Relaxed structures from a DFT study of an O vacancy in amorphous In-Zn oxide (In:Zn = 1:2)

They can include metastable forms and reference structures, such as a clean host or a free molecule. Learned potentials proposed many of the starting structures, and made any amorphous part.

A periodic cell (In24O83Zn48, charge +2), relaxed in r2SCAN:
155
Lattice="12.5277 0 0 0 12.5277 0 0 0 12.5277" pbc="T T T"
Zn 10.433 2.357 0.035
Zn 0.138 5.421 0.05
In 5.237 0.934 0.25
O 10.78 11.765 0.186
O 9.183 6.402 0.401
O 5.385 3.171 0.535
Zn 4.594 7.969 0.452
O 6.617 8.473 0.58
O 1.529 12.181 0.74
O 7.295 1.143 0.807
O 9.084 3.566 0.818
O 1.357 6.966 0.763
O 11.17 9.014 0.843
O 8.007 10.88 1.099
In 3.177 3.021 1.232
Zn 12.236 12.446 1.333
O 11.328 1.631 1.669
Zn 5.251 5.611 1.682
In 7.188 3.132 1.779
O 11.782 4.963 1.788
Zn 9.757 5.159 1.821
In 0.513 8.846 1.845
Zn 10.251 10.51 1.854
Zn 12.477 3.196 2.013
O 7.051 5.21 2.023
O 4.084 1.176 2.082
O 4.386 7.341 2.233
Zn 7.59 9.029 2.198
Zn 2.325 0.32 2.305
O 3.639 4.704 2.371
In 7.845 0.051 2.479
O 1.563 2.285 2.481
In 2.434 6.498 2.519
O 12.195 10.802 2.555
O 2.079 8.516 3.194
O 9.215 9.417 3.158
O 9.701 12.158 3.26
O 8.474 2.158 3.381
O 6.121 12.247 3.432
Zn 7.64 6.194 3.525
O 9.66 5.913 3.613
O 12.052 7.674 3.641
In 10.487 1.611 3.667
O 5.908 3.107 3.69
O 6.842 7.988 3.746
Zn 10.171 7.895 3.825
In 11.961 5.495 3.89
Zn 4.824 8.035 3.916
In 4.867 1.307 4.103
O 11.845 3.229 4.125
Zn 4.287 4.246 4.148
O 1.525 5.526 4.155
O 1.848 12.449 4.161
In 12.426 11.3 4.523
In 1.147 1.984 4.579
Zn 9.244 10.826 4.605
Zn 1.026 8.277 4.831
Zn 5.904 11.032 4.861
O 3.339 2.653 4.978
O 4.373 6.077 5.022
O 4.604 9.557 5.045
In 7.6 3.086 5.066
O 11.73 0.663 5.15
O 7.399 5.263 5.296
Zn 7.624 8.679 5.403
In 2.944 10.941 5.397
O 9.353 7.816 5.643
O 1.108 10.067 5.611
O 4.494 12.332 5.566
O 7.612 10.661 5.699
Zn 2.507 5.793 5.809
O 10.742 10.559 5.786
O 11.407 5.469 5.961
In 9.321 5.724 6.147
O 9.382 3.459 6.232
O 6.479 1.842 6.28
Zn 11.531 3.509 6.404
In 5.873 6.161 6.438
O 0.824 2.704 6.528
O 1.505 7.333 6.511
O 6.512 8.097 6.921
Zn 10.191 9.034 6.895
Zn 10.983 12.209 6.868
In 2.877 2.71 7.065
Zn 4.881 9.098 7.055
Zn 5.188 0.523 7.204
Zn 12.387 6.623 7.191
O 3.297 10.09 7.391
O 2.876 4.798 7.456
O 9.306 0.268 7.586
O 2.314 0.642 7.652
In 7.832 11.396 7.738
Zn 9.284 2.188 7.808
Zn 6.266 3.017 7.842
Zn 2.349 8.291 7.953
O 6.049 4.956 8.072
O 8.765 6.417 8.119
O 11.417 8.144 8.112
O 12.477 11.764 8.101
O 4.559 2.124 8.172
O 11.211 2.501 8.248
O 8.802 9.633 8.229
O 4.178 7.483 8.277
O 5.874 11.638 8.348
In 0.481 1.408 8.401
In 2.051 11.281 8.546
Zn 7.675 8.031 8.574
O 12.174 5.34 8.688
Zn 4.202 5.513 8.781
Zn 12.099 9.859 8.816
O 7.851 2.844 8.974
Zn 1.5 4.938 8.984
Zn 7.928 4.89 9.128
O 1.389 9.284 9.341
O 1.818 2.97 9.415
In 10.633 6.71 9.528
Zn 11.258 3.78 9.701
Zn 4.687 8.096 10.009
In 3.877 2.336 10.109
O 9.743 4.875 10.071
O 2.308 6.325 10.123
Zn 9.308 9.897 10.134
Zn 5.069 11.988 10.08
O 6.574 8.431 10.247
O 4.308 4.321 10.313
O 11.088 10.657 10.265
O 3.038 11.809 10.309
Zn 7.708 1.594 10.452
O 0.27 0.98 10.571
Zn 11.078 0.073 10.717
O 5.794 1.238 10.681
O 9.347 8.031 10.721
O 8.006 11.24 10.722
O 7.285 5.261 10.996
O 9.494 1.234 11.181
Zn 0.922 2.884 11.212
O 12.027 6.876 11.238
In 1.436 7.914 11.177
Zn 1.842 0.354 11.541
O 3.654 8.708 11.485
O 11.713 3.604 11.632
Zn 3.102 5.361 11.614
Zn 5.712 4.463 11.655
In 7.589 7.184 11.714
Zn 9.048 4.682 11.804
Zn 2.977 10.511 11.861
O 3.242 1.687 11.97
In 6.707 10.227 11.962
Zn 11.886 10.243 11.979
O 4.977 11.376 12.077
O 4.762 6.107 12.334
Zn 10.565 7.576 12.347
O 1.185 9.671 12.328
Zn 8.864 12.195 12.268
O 1.832 4.135 12.465

A periodic cell (In24O83Zn48, charge +2), relaxed in HSE06:
155
Lattice="12.5277 0 0 0 12.5277 0 0 0 12.5277" pbc="T T T"
Zn 10.425 2.37 0.038
Zn 0.142 5.416 0.057
In 5.235 0.966 0.232
O 10.787 11.748 0.195
O 9.16 6.427 0.413
O 5.384 3.185 0.538
Zn 4.61 7.952 0.456
O 6.63 8.482 0.56
O 1.531 12.177 0.724
O 7.269 1.156 0.839
O 9.071 3.575 0.815
O 1.361 6.956 0.765
O 11.175 9.003 0.857
O 7.989 10.892 1.134
In 3.17 3.023 1.227
Zn 12.239 12.441 1.326
O 11.327 1.627 1.669
Zn 5.235 5.59 1.684
In 7.185 3.128 1.787
O 11.786 4.959 1.798
Zn 9.764 5.163 1.814
In 0.512 8.836 1.84
Zn 10.267 10.506 1.875
Zn 12.474 3.187 2.03
O 4.076 1.181 2.055
O 7.028 5.181 2.056
O 4.378 7.328 2.239
Zn 7.602 9.024 2.199
Zn 2.323 0.317 2.29
O 3.624 4.689 2.38
In 7.827 0.062 2.491
O 1.569 2.28 2.483
In 2.432 6.492 2.511
O 12.202 10.801 2.561
O 2.071 8.504 3.166
O 9.224 9.409 3.164
O 9.676 12.167 3.26
O 8.485 2.163 3.388
O 6.107 12.253 3.43
Zn 7.653 6.18 3.527
O 9.666 5.912 3.605
O 12.054 7.664 3.644
In 10.49 1.601 3.654
O 5.907 3.066 3.719
O 6.847 7.979 3.734
Zn 10.176 7.885 3.834
In 11.969 5.496 3.888
Zn 4.836 8.044 3.902
In 4.829 1.291 4.064
O 11.849 3.213 4.118
Zn 4.285 4.224 4.149
O 1.525 5.545 4.15
O 1.863 12.453 4.158
In 12.44 11.298 4.517
In 1.146 1.972 4.571
Zn 9.261 10.82 4.601
Zn 1.037 8.276 4.815
Zn 5.898 11.043 4.862
O 3.333 2.635 4.983
O 4.383 6.048 5.038
O 4.595 9.566 5.034
O 11.732 0.647 5.12
In 7.61 3.061 5.072
O 7.423 5.234 5.294
Zn 7.621 8.668 5.396
In 2.953 10.958 5.404
O 9.347 7.8 5.646
O 1.131 10.074 5.574
O 4.495 12.353 5.563
O 7.611 10.653 5.68
Zn 2.508 5.808 5.811
O 10.755 10.551 5.784
O 11.406 5.461 5.948
In 9.331 5.709 6.147
O 9.391 3.452 6.229
O 6.566 1.848 6.35
Zn 11.532 3.495 6.395
In 5.904 6.126 6.41
O 0.824 2.673 6.515
O 1.494 7.34 6.512
O 6.489 8.063 6.889
Zn 10.176 9.028 6.894
Zn 10.998 12.2 6.861
Zn 4.837 9.043 7.024
In 2.864 2.705 7.059
Zn 5.221 0.559 7.189
Zn 12.369 6.631 7.183
O 3.289 10.111 7.385
O 2.856 4.787 7.453
O 9.315 0.252 7.579
O 2.313 0.661 7.704
In 7.835 11.4 7.697
Zn 9.282 2.175 7.796
Zn 6.278 3.029 7.884
Zn 2.327 8.304 7.959
O 6.043 4.97 8.062
O 8.77 6.406 8.103
O 11.407 8.154 8.117
O 12.493 11.773 8.104
O 4.55 2.151 8.163
O 8.775 9.638 8.215
O 11.219 2.498 8.255
O 4.151 7.503 8.29
O 5.915 11.693 8.349
In 0.482 1.416 8.421
Zn 7.66 8.017 8.54
In 2.058 11.29 8.553
O 12.167 5.359 8.687
Zn 4.198 5.516 8.751
Zn 12.105 9.866 8.83
O 7.879 2.86 8.994
Zn 1.492 4.945 8.983
Zn 7.945 4.901 9.141
O 1.806 2.981 9.427
O 1.389 9.3 9.352
In 10.646 6.722 9.533
Zn 11.244 3.797 9.696
Zn 4.69 8.109 10.017
In 3.867 2.364 10.093
O 9.751 4.91 10.092
O 2.287 6.333 10.134
Zn 9.289 9.896 10.115
Zn 5.084 12.011 10.08
O 6.579 8.395 10.217
O 4.304 4.336 10.3
O 11.075 10.654 10.269
O 3.045 11.79 10.312
Zn 7.716 1.606 10.46
O 0.273 0.976 10.576
Zn 11.082 0.068 10.721
O 5.792 1.27 10.679
O 9.36 8.034 10.716
O 8 11.21 10.771
O 7.28 5.285 11
O 9.49 1.217 11.204
Zn 0.917 2.885 11.221
O 12.026 6.884 11.247
In 1.431 7.909 11.187
Zn 1.86 0.355 11.529
O 3.662 8.709 11.502
O 11.71 3.602 11.628
Zn 5.703 4.482 11.648
Zn 3.093 5.36 11.605
In 7.603 7.21 11.683
Zn 9.03 4.716 11.817
O 3.243 1.707 11.945
Zn 2.967 10.499 11.854
Zn 11.873 10.225 11.981
In 6.697 10.264 12.025
O 4.99 11.408 12.079
O 4.743 6.095 12.348
Zn 10.559 7.577 12.349
O 1.176 9.652 12.329
Zn 8.886 12.168 12.279
O 1.835 4.129 12.472

A periodic cell (In24O83Zn48, charge +2), relaxed in r2SCAN:
155
Lattice="12.5277 0 0 0 12.5277 0 0 0 12.5277" pbc="T T T"
Zn 3.374 10.525 0.009
Zn 0.416 5.569 0.081
In 5.266 1.119 0.206
Zn 10.083 2.291 0.255
O 2.163 6.667 0.273
O 10.774 11.8 0.311
O 5.61 3.317 0.454
O 9.402 6.498 0.466
O 6.78 8.375 0.569
Zn 4.798 7.791 0.664
O 7.333 1.127 0.763
O 1.278 12.366 0.753
O 11.578 9.127 0.948
O 9.046 3.826 0.955
In 2.744 2.836 1.164
O 7.988 10.831 1.19
Zn 5.206 5.124 1.294
Zn 12.117 0.282 1.454
In 7.247 3.146 1.794
In 0.996 9.698 1.76
O 3.95 1.163 1.94
O 11.056 1.824 1.873
O 3.04 10.472 1.935
Zn 10.437 10.565 1.936
O 0.093 5.274 1.982
Zn 12.247 3.371 2.099
Zn 8.929 5.571 2.129
O 3.543 4.54 2.163
O 6.901 5.356 2.268
Zn 7.727 9.08 2.252
Zn 2.455 12.384 2.288
O 1.257 2.239 2.434
In 2.253 6.282 2.416
O 4.263 7.306 2.426
In 7.844 0.042 2.483
O 12.255 11.103 2.703
O 1.739 8.269 3.096
O 9.472 9.383 3.142
Zn 3.705 9.059 3.164
O 8.358 2.072 3.285
O 6.043 12.142 3.271
O 9.655 12.178 3.423
Zn 5.892 6.635 3.47
O 5.854 2.937 3.651
O 9.999 5.995 3.686
O 6.694 8.353 3.676
In 4.734 1.177 3.857
In 10.346 1.647 3.969
Zn 4.274 4.114 3.971
Zn 10.341 7.959 4.032
In 12.076 5.457 4.126
O 1.904 0.023 4.186
O 11.859 3.282 4.188
O 1.667 5.538 4.316
In 1.103 2.02 4.53
Zn 9.196 10.734 4.635
In 12.457 11.348 4.718
O 3.258 2.594 4.784
O 4.238 9.845 4.813
Zn 5.823 10.966 4.754
In 7.515 2.885 5.027
O 4.769 5.739 4.952
O 12.061 7.521 4.963
Zn 1.326 8.362 5.032
O 11.803 0.712 5.335
O 7.503 4.936 5.283
Zn 7.301 8.632 5.451
O 4.714 0.035 5.588
Zn 2.906 5.852 5.736
O 9.129 7.936 5.651
O 1.248 10.162 5.69
O 7.521 10.634 5.7
In 2.936 11.43 5.718
O 9.538 2.613 5.788
In 9.253 5.837 5.832
O 10.709 10.577 5.861
O 11.18 5.216 6.253
Zn 11.355 3.253 6.39
O 2.596 7.635 6.469
Zn 4.23 8.808 6.545
O 0.852 2.881 6.619
In 6.163 5.883 6.565
O 6.943 1.87 6.738
In 3.013 2.514 6.849
Zn 12.093 6.896 6.805
O 6.008 7.982 6.853
Zn 10.031 9.069 6.928
Zn 10.974 12.183 6.991
Zn 5.462 0.594 7.23
O 2.247 0.523 7.269
O 2.994 4.64 7.283
Zn 8.98 1.873 7.547
O 3.64 10.395 7.467
O 8.152 6.261 7.694
In 7.796 11.247 7.753
O 9.356 0.023 7.912
Zn 1.158 4.41 8.054
O 11.355 8.267 8.092
O 0.053 11.701 8.139
O 4.56 2.12 8.17
O 11.141 2.312 8.209
Zn 6.324 3.043 8.202
In 0.511 1.314 8.331
O 5.83 4.903 8.329
Zn 1.965 7.586 8.293
O 8.643 9.452 8.287
O 0.478 6.16 8.39
Zn 7.378 7.952 8.406
O 6.041 11.853 8.504
In 2.163 11.152 8.604
Zn 3.975 5.191 8.857
Zn 12.119 9.906 8.86
O 8.166 2.935 9.072
Zn 8.156 4.996 9.14
O 1.652 2.912 9.307
O 1.411 9.188 9.335
In 11.209 6.816 9.632
Zn 10.566 3.247 9.736
O 10.062 5.13 9.833
O 3.169 6.837 9.768
In 3.629 2.165 10.043
Zn 9.309 9.773 10.141
Zn 5.094 12.077 10.106
O 3.071 12.335 10.064
O 6.621 8.104 10.19
O 11.059 10.681 10.299
O 0.22 0.958 10.544
Zn 7.709 1.616 10.496
O 4.152 4.142 10.483
Zn 4.833 7.582 10.456
Zn 11.013 0.104 10.661
O 5.814 1.407 10.65
O 9.676 7.981 10.787
O 8.007 11.034 10.838
O 7.622 5.148 11.035
Zn 0.55 2.874 11.07
O 9.442 1.186 11.227
In 1.86 8.112 11.229
Zn 5.896 4.399 11.319
O 12.384 6.997 11.366
Zn 1.827 0.229 11.543
O 11.241 3.449 11.583
Zn 3.121 5.314 11.683
In 7.833 7.151 11.662
Zn 9.58 4.815 11.841
O 3.967 8.825 11.751
O 3.231 1.659 12.001
Zn 11.964 10.385 11.977
O 5.031 11.527 12.045
O 5 6.122 12.116
In 6.637 10.204 12.115
O 1.61 4.007 12.232
O 1.376 9.916 12.165
Zn 8.88 12.06 12.282
Zn 10.805 7.72 12.507

A periodic cell (In24O83Zn48, charge +2), relaxed in HSE06:
155
Lattice="12.5277 0 0 0 12.5277 0 0 0 12.5277" pbc="T T T"
Zn 3.372 10.515 0.018
Zn 0.432 5.573 0.096
In 5.261 1.131 0.206
Zn 10.091 2.304 0.255
O 2.159 6.668 0.277
O 10.783 11.786 0.324
O 5.622 3.319 0.453
O 9.386 6.506 0.457
O 6.787 8.392 0.546
Zn 4.811 7.782 0.661
O 1.285 12.377 0.745
O 7.304 1.131 0.793
O 9.031 3.824 0.945
O 11.582 9.115 0.958
In 2.742 2.834 1.167
O 7.981 10.848 1.224
Zn 5.201 5.107 1.301
Zn 12.121 0.274 1.454
In 7.246 3.144 1.792
In 0.996 9.689 1.764
O 3.952 1.171 1.942
O 11.067 1.825 1.873
O 3.026 10.472 1.937
O 0.093 5.274 1.992
Zn 10.454 10.556 1.951
Zn 12.263 3.367 2.119
Zn 8.924 5.566 2.118
O 3.535 4.532 2.165
O 6.894 5.339 2.277
Zn 7.738 9.077 2.259
Zn 2.451 12.389 2.288
O 1.275 2.244 2.448
In 2.261 6.284 2.418
O 4.259 7.311 2.424
In 7.838 0.061 2.497
O 12.27 11.094 2.71
O 1.736 8.265 3.087
Zn 3.691 9.064 3.167
O 9.481 9.383 3.15
O 8.364 2.089 3.281
O 6.051 12.167 3.292
O 9.639 12.195 3.429
Zn 5.883 6.633 3.468
O 5.857 2.923 3.657
O 10.005 5.989 3.68
O 6.709 8.337 3.671
In 4.729 1.182 3.857
In 10.348 1.65 3.959
Zn 4.277 4.101 3.972
Zn 10.341 7.947 4.036
In 12.08 5.457 4.126
O 1.906 0.033 4.194
O 11.868 3.281 4.192
O 1.667 5.562 4.311
In 1.108 2.018 4.535
Zn 9.211 10.741 4.636
In 12.462 11.359 4.715
O 3.258 2.589 4.798
O 4.238 9.852 4.812
Zn 5.816 10.983 4.76
In 7.52 2.889 5.015
O 4.775 5.725 4.957
O 12.061 7.506 4.973
Zn 1.318 8.356 5.029
O 11.803 0.71 5.315
O 7.514 4.925 5.291
Zn 7.308 8.631 5.443
O 4.697 0.045 5.584
Zn 2.91 5.856 5.739
O 9.137 7.929 5.656
O 1.255 10.171 5.653
O 7.521 10.631 5.692
In 2.934 11.431 5.717
O 9.536 2.593 5.772
In 9.253 5.838 5.818
O 10.72 10.578 5.862
O 11.164 5.206 6.24
Zn 11.353 3.239 6.377
O 2.589 7.634 6.48
Zn 4.221 8.812 6.538
O 0.859 2.869 6.613
In 6.175 5.882 6.552
O 6.933 1.885 6.719
Zn 12.071 6.878 6.814
O 6.005 7.971 6.832
In 3.007 2.51 6.853
Zn 10.036 9.067 6.932
Zn 10.98 12.182 6.991
Zn 5.457 0.6 7.224
O 2.243 0.53 7.282
O 2.986 4.631 7.282
Zn 8.957 1.862 7.524
O 3.621 10.403 7.459
O 8.148 6.253 7.672
In 7.792 11.24 7.729
O 9.339 0.015 7.878
Zn 1.16 4.404 8.051
O 11.354 8.264 8.106
O 0.064 11.707 8.148
O 4.549 2.119 8.174
O 11.16 2.307 8.203
Zn 6.318 3.045 8.188
In 0.52 1.317 8.339
O 5.826 4.902 8.298
Zn 1.958 7.579 8.308
O 8.633 9.46 8.279
O 0.467 6.153 8.394
Zn 7.374 7.947 8.384
O 6.062 11.866 8.498
In 2.17 11.164 8.607
Zn 3.98 5.184 8.848
Zn 12.136 9.906 8.877
O 8.167 2.929 9.065
Zn 8.156 5.003 9.133
O 1.656 2.909 9.31
O 1.426 9.195 9.348
In 11.216 6.82 9.642
Zn 10.55 3.265 9.706
O 10.063 5.147 9.816
O 3.164 6.828 9.777
In 3.634 2.176 10.046
Zn 9.307 9.773 10.131
Zn 5.098 12.087 10.104
O 3.072 12.332 10.067
O 6.62 8.051 10.162
O 11.062 10.68 10.306
O 0.215 0.968 10.54
Zn 7.716 1.612 10.49
O 4.161 4.141 10.473
Zn 4.828 7.588 10.466
Zn 11.017 0.105 10.667
O 5.816 1.403 10.66
O 9.684 7.984 10.787
O 8.007 11.004 10.878
O 7.621 5.17 11.026
Zn 0.538 2.891 11.064
In 1.864 8.113 11.24
O 9.433 1.162 11.25
Zn 5.898 4.415 11.329
O 12.387 6.994 11.366
Zn 1.822 0.261 11.536
O 11.22 3.449 11.554
In 7.842 7.172 11.64
Zn 3.119 5.314 11.674
Zn 9.558 4.821 11.832
O 3.952 8.816 11.758
O 3.239 1.677 11.999
Zn 11.962 10.373 11.987
O 4.988 6.112 12.129
O 5.03 11.529 12.053
O 1.612 4.002 12.237
O 1.37 9.899 12.183
In 6.64 10.246 12.177
Zn 8.9 12.038 12.295
Zn 10.805 7.714 12.506

A periodic cell (In24O83Zn48, charge +2), relaxed in r2SCAN:
155
Lattice="12.5277 0 0 0 12.5277 0 0 0 12.5277" pbc="T T T"
Zn 10.679 7.715 0.063
In 5.266 0.989 0.221
O 1.985 6.704 0.273
O 10.737 11.856 0.25
Zn 9.997 2.349 0.457
O 5.513 3.264 0.513
Zn 4.59 7.791 0.483
O 9.274 6.516 0.61
O 6.648 8.381 0.633
O 1.281 12.374 0.65
O 7.261 1.028 0.91
O 11.471 9.181 0.922
In 2.887 2.876 1.12
O 8.855 3.818 1.102
Zn 5.207 5.187 1.337
O 7.947 10.822 1.254
Zn 12.129 0.268 1.427
Zn 12.31 3.372 1.719
In 0.927 9.643 1.696
O 2.995 10.416 1.848
In 7.097 3.072 1.895
O 0.12 5.346 1.949
Zn 10.368 10.586 1.945
O 3.992 1.127 2.011
O 11.066 1.769 1.979
O 3.559 4.584 2.184
Zn 7.769 9.034 2.19
Zn 2.474 12.357 2.176
O 1.291 2.306 2.317
Zn 8.814 5.521 2.271
In 2.17 6.249 2.338
O 4.193 7.379 2.324
O 6.796 5.441 2.444
O 12.237 11.097 2.637
In 7.721 12.496 2.667
O 1.646 8.246 3.08
Zn 3.552 9.027 3.15
O 9.477 9.251 3.158
O 8.296 1.994 3.345
Zn 5.754 6.848 3.43
O 9.627 12.093 3.374
O 5.957 12.137 3.627
O 5.828 2.975 3.749
O 6.659 8.563 3.723
O 9.93 5.767 3.852
In 4.636 1.224 4.016
In 10.321 1.646 3.968
Zn 4.261 4.249 3.985
In 12.09 5.37 3.965
Zn 10.273 7.761 4.007
O 1.906 12.507 4.099
O 11.945 3.283 4.321
O 1.68 5.471 4.257
In 1.223 2.049 4.388
Zn 5.984 10.409 4.399
Zn 9.356 10.669 4.644
In 12.493 11.376 4.64
O 3.253 2.783 4.795
O 11.932 7.289 4.921
O 4.274 9.631 4.868
O 4.64 5.937 4.97
Zn 1.1 8.272 4.966
In 7.545 2.953 5.063
O 11.673 0.633 5.277
Zn 7.609 8.564 5.411
O 1.255 10.09 5.537
In 3.002 11.197 5.511
O 7.631 10.578 5.611
O 9.565 2.752 5.75
O 7.544 4.965 5.656
Zn 2.693 5.81 5.811
O 9.295 7.794 5.757
O 4.094 0.403 5.873
O 10.83 10.508 5.913
In 9.384 5.725 6.151
Zn 11.57 3.143 6.269
O 1.035 2.263 6.504
In 5.993 6.017 6.535
O 7.009 1.701 6.621
O 1.605 7.234 6.631
In 3.069 2.655 6.912
Zn 12.256 6.775 6.856
O 6.427 8.046 6.864
Zn 4.694 8.948 6.918
O 11.218 5.105 6.961
Zn 10.19 8.998 6.983
Zn 11.063 12.21 6.957
Zn 5.501 0.501 7.149
O 3.07 4.755 7.41
O 3.572 10.391 7.394
Zn 9.105 1.911 7.525
In 7.89 11.276 7.607
O 9.438 0.036 7.872
O 11.119 2.301 8.031
Zn 6.403 3.045 7.994
O 4.724 2.097 8.072
O 0.366 11.849 8.057
O 8.78 6.479 8.229
O 11.497 8.118 8.177
O 6.121 4.971 8.283
O 4.276 7.498 8.315
Zn 2.303 7.692 8.329
O 8.817 9.555 8.311
O 6.04 11.655 8.367
In 0.453 1.455 8.481
Zn 7.592 8.019 8.556
In 2.239 11.032 8.755
O 2.179 2.514 8.939
Zn 10.999 4.013 8.89
Zn 1.773 4.626 8.911
Zn 4.288 5.499 8.866
Zn 12.159 9.893 8.854
O 8.108 2.929 8.957
Zn 8.099 4.929 9.276
O 1.428 9.184 9.309
O 0.148 4.322 9.683
In 10.581 6.926 9.669
O 2.359 6.381 9.888
In 3.924 2.154 10.027
O 3.156 12.311 10.04
Zn 4.795 8.115 10.051
Zn 5.256 12.012 10.062
O 9.979 5.004 10.155
Zn 9.311 9.998 10.188
O 11.127 10.804 10.206
O 4.218 4.206 10.334
O 6.672 8.377 10.295
Zn 7.8 1.722 10.44
O 0.158 1.179 10.624
O 5.915 1.311 10.67
Zn 10.986 0.231 10.856
O 8.005 11.233 10.896
O 9.436 8.177 10.961
O 7.52 5.166 11.147
Zn 0.275 3.111 11.178
In 1.556 7.978 11.178
O 12.075 7.021 11.301
O 9.419 1.335 11.398
Zn 5.811 4.408 11.409
Zn 1.84 0.436 11.477
O 3.774 8.754 11.515
Zn 3.033 5.369 11.59
In 7.674 7.127 11.782
Zn 11.901 10.407 11.946
O 3.355 1.64 11.973
O 5.027 11.409 11.993
Zn 9.606 4.784 12.054
O 1.285 9.855 12.112
In 6.707 10.147 12.052
O 1.718 3.995 12.236
O 4.887 6.069 12.168
Zn 3.278 10.459 12.4
Zn 8.757 12.234 12.431
O 11.419 3.758 12.451
Zn 0.247 5.513 12.478

A periodic cell (In24O83Zn48, charge +2), relaxed in HSE06:
155
Lattice="12.5277 0 0 0 12.5277 0 0 0 12.5277" pbc="T T T"
Zn 10.68 7.713 0.055
In 5.264 1.017 0.208
O 1.981 6.72 0.25
O 10.705 11.875 0.28
Zn 10.002 2.354 0.45
O 5.56 3.276 0.454
Zn 4.564 7.789 0.468
O 9.276 6.503 0.586
O 6.686 8.357 0.655
O 1.263 12.44 0.722
O 7.263 1.026 0.916
O 11.411 9.172 0.971
In 2.848 2.867 1.095
O 8.865 3.826 1.078
Zn 5.205 5.159 1.306
O 8.007 10.818 1.348
Zn 12.094 0.257 1.46
Zn 12.29 3.394 1.75
In 0.911 9.675 1.696
O 2.989 10.418 1.762
In 7.108 3.08 1.859
O 3.99 1.161 1.977
O 11.057 1.796 1.99
O 0.12 5.367 1.96
Zn 10.324 10.58 1.977
O 3.548 4.58 2.144
Zn 2.507 12.328 2.181
O 1.291 2.373 2.34
Zn 8.827 5.515 2.257
In 2.187 6.276 2.322
O 4.185 7.396 2.315
Zn 7.775 9.01 2.256
O 6.79 5.433 2.428
In 7.706 -0.001 2.687
O 12.207 11.089 2.667
O 1.642 8.264 3.049
Zn 3.536 9.078 3.11
O 9.461 9.262 3.235
O 8.291 2.031 3.32
Zn 5.732 6.843 3.406
O 9.592 12.141 3.422
O 5.945 12.16 3.632
O 5.823 2.974 3.722
O 6.638 8.548 3.759
O 9.948 5.78 3.854
In 4.621 1.237 3.995
In 10.314 1.659 3.964
Zn 4.232 4.233 3.956
In 12.117 5.396 3.969
Zn 10.275 7.769 4.047
O 1.941 0.002 4.118
O 1.699 5.538 4.246
O 11.959 3.324 4.321
In 1.198 2.053 4.396
Zn 5.969 10.425 4.411
Zn 9.344 10.712 4.681
In 12.488 11.376 4.656
O 3.234 2.764 4.778
O 11.945 7.294 4.935
O 4.245 9.682 4.863
In 7.546 2.989 5.017
O 4.634 5.899 4.976
Zn 1.139 8.253 4.952
O 11.714 0.665 5.237
Zn 7.611 8.581 5.437
O 1.274 10.092 5.479
In 2.997 11.236 5.546
O 7.601 10.584 5.626
O 9.564 2.776 5.7
O 7.583 4.973 5.684
O 9.291 7.787 5.801
O 4.116 0.459 5.899
Zn 2.674 5.74 5.853
O 10.828 10.541 5.923
In 9.424 5.726 6.162
Zn 11.569 3.135 6.259
O 1.029 2.34 6.536
In 6.022 6.056 6.477
O 7.021 1.784 6.6
O 1.623 7.214 6.657
In 3.078 2.456 6.877
Zn 12.247 6.849 6.862
O 6.387 8.07 6.87
O 11.251 5.126 7.012
Zn 4.645 8.99 6.95
Zn 10.179 9.04 7.001
Zn 11.064 12.257 6.973
Zn 5.526 0.609 7.203
O 2.975 4.612 7.44
O 3.5 10.445 7.433
Zn 9.074 1.911 7.477
In 7.836 11.263 7.617
O 9.366 0.028 7.791
Zn 6.466 3.179 7.935
O 11.064 2.248 7.984
O 4.782 2.284 8.053
O 0.271 11.854 8.067
O 6.121 5.074 8.248
O 11.498 8.17 8.191
O 8.818 6.477 8.257
O 4.213 7.508 8.33
Zn 2.278 7.912 8.305
O 8.767 9.554 8.31
O 6.024 11.732 8.413
In 0.449 1.517 8.512
Zn 7.568 7.988 8.556
O 2.509 1.159 8.688
Zn 4.266 5.467 8.753
In 2.251 11.317 8.786
Zn 11.119 3.966 8.871
Zn 1.662 4.907 8.862
Zn 12.208 10.001 8.854
O 8.122 2.96 8.952
Zn 8.209 4.92 9.291
O 1.453 9.327 9.332
O 0.471 3.598 9.363
In 10.557 6.986 9.65
O 2.193 6.442 9.861
In 3.953 2.157 9.968
O 10.163 5.002 10.122
Zn 4.788 8.119 10.06
Zn 9.281 9.999 10.178
O 11.079 10.801 10.228
Zn 5.294 11.932 10.179
O 4.143 4.216 10.274
O 6.665 8.305 10.285
Zn 7.788 1.736 10.413
O 5.887 1.315 10.648
O 3.162 11.727 10.557
O 0.165 1.124 10.66
Zn 10.978 0.212 10.866
O 9.426 8.176 10.961
O 7.998 11.208 10.955
O 7.556 5.164 11.117
Zn 0.299 3.032 11.248
In 1.518 8.043 11.17
Zn 5.795 4.442 11.34
O 12.064 7.002 11.285
O 9.41 1.351 11.382
Zn 1.831 0.39 11.519
O 3.741 8.728 11.516
Zn 3.012 5.409 11.557
In 7.675 7.124 11.771
O 3.342 1.672 11.898
Zn 9.645 4.801 12.031
Zn 11.811 10.382 11.975
O 4.88 6.059 12.14
O 1.173 9.841 12.146
O 5.186 11.439 12.133
O 1.708 4.017 12.209
In 6.777 10.165 12.205
Zn 3.247 10.527 12.226
O 11.441 3.761 12.426
Zn 8.75 12.274 12.442
Zn 0.266 5.544 12.515
